Relaxed surfaces of ZnNiCu2 (P4/mmm)

Miller indices refer to the conventional cell with roughly a = 3.6 Å, c = 3.6 Å. A slab's termination, or an adsorbate's site, needn't be the most stable one. Unless it was free, the lattice is the bulk crystal's, which may come from another functional.

A (111) slab (8 Cu, 4 Ni and 4 Zn atoms), relaxed in RPBE:
16
Lattice="5.1465 0 0 2.5733 4.5506 0 0 0 20.507" pbc="T T F"
Zn 5.147 0.006 6.98
Cu 1.29 2.27 7.084
Cu 3.857 2.27 7.084
Ni 5.147 4.543 7.202
Cu 1.276 0.819 9.203
Cu 3.871 0.819 9.203
Ni 2.573 3.104 9.17
Zn 5.147 3.075 9.221
Ni 5.147 1.632 11.337
Zn 2.573 1.661 11.286
Cu 3.849 3.917 11.304
Cu 6.444 3.917 11.304
Ni 2.573 0.193 13.305
Cu 3.863 2.466 13.423
Cu 6.43 2.466 13.423
Zn 5.147 0.18 13.527

A (111) slab with C added as an adsorbate (1 C, 8 Cu, 4 Ni and 4 Zn atoms), relaxed in RPBE with the first 8 atoms held:
17
Lattice="5.1465 0 0 2.5733 4.5506 0 0 0 20.507" pbc="T T F"
Zn 5.147 0.006 5.73
Cu 1.29 2.27 5.834
Cu 3.857 2.27 5.834
Ni 5.147 4.543 5.952
Ni 2.573 3.104 7.92
Cu 1.276 0.819 7.953
Cu 3.871 0.819 7.953
Zn 5.147 3.075 7.971
Zn 2.573 1.673 10.04
Ni 5.147 1.627 10.066
Cu 3.856 3.905 10.06
Cu 6.437 3.905 10.06
Ni 2.573 0.117 12.119
Zn 5.147 0.089 12.248
Cu 3.851 2.331 12.28
Cu 6.442 2.331 12.28
C 5.147 3.349 13.232

A (111) slab with C added as an adsorbate (1 C, 8 Cu, 4 Ni and 4 Zn atoms), relaxed in RPBE with the first 8 atoms held:
17
Lattice="5.1465 0 0 2.5733 4.5506 0 0 0 20.507" pbc="T T F"
Zn 5.147 0.006 5.73
Cu 1.29 2.27 5.834
Cu 3.857 2.27 5.834
Ni 5.147 4.543 5.952
Ni 2.573 3.104 7.92
Cu 1.276 0.819 7.953
Cu 3.871 0.819 7.953
Zn 5.147 3.075 7.971
Zn 2.573 1.653 10.034
Ni 5.147 1.658 10.111
Cu 3.845 3.907 10.052
Cu 6.448 3.907 10.052
Ni 2.573 0.067 12.103
Zn 5.147 0.178 12.248
Cu 3.884 2.47 12.289
Cu 6.409 2.47 12.289
C 2.573 1.423 13.166

A (111) slab with CH3 added as an adsorbate (1 C, 8 Cu, 3 H, 4 Ni and 4 Zn atoms), relaxed in RPBE with the first 8 atoms held:
20
Lattice="5.1465 0 0 2.5733 4.5506 0 0 0 20.507" pbc="T T F"
Zn 5.147 0.006 5.73
Cu 1.29 2.27 5.834
Cu 3.857 2.27 5.834
Ni 5.147 4.543 5.952
Ni 2.573 3.104 7.92
Cu 1.276 0.819 7.953
Cu 3.871 0.819 7.953
Zn 5.147 3.075 7.971
Zn 2.572 1.636 10.045
Ni 5.146 1.644 10.065
Cu 3.86 3.925 10.064
Cu 6.432 3.925 10.065
Cu 3.863 2.463 12.142
Cu 6.425 2.465 12.143
Zn 5.146 0.181 12.206
Ni 2.571 0.215 12.29
C 2.566 0.536 14.268
H 1.712 1.121 14.639
H 3.485 1.003 14.651
H 5.068 4.067 14.68

A (111) slab with CH3 added as an adsorbate (1 C, 8 Cu, 3 H, 4 Ni and 4 Zn atoms), relaxed in RPBE with the first 8 atoms held:
20
Lattice="5.1465 0 0 2.5733 4.5506 0 0 0 20.507" pbc="T T F"
Zn 5.147 0.006 5.73
Cu 1.29 2.27 5.834
Cu 3.857 2.27 5.834
Ni 5.147 4.543 5.952
Ni 2.573 3.104 7.92
Cu 1.276 0.819 7.953
Cu 3.871 0.819 7.953
Zn 5.147 3.075 7.971
Zn 2.574 1.65 10.024
Ni 5.147 1.663 10.076
Cu 3.861 3.918 10.068
Cu 6.431 3.917 10.069
Zn 5.146 0.184 12.142
Ni 2.573 0.231 12.158
Cu 3.854 2.46 12.186
Cu 6.438 2.458 12.187
C 2.581 1.522 13.867
H 2.58 0.456 14.2
H 1.699 1.993 14.337
H 3.464 1.989 14.341
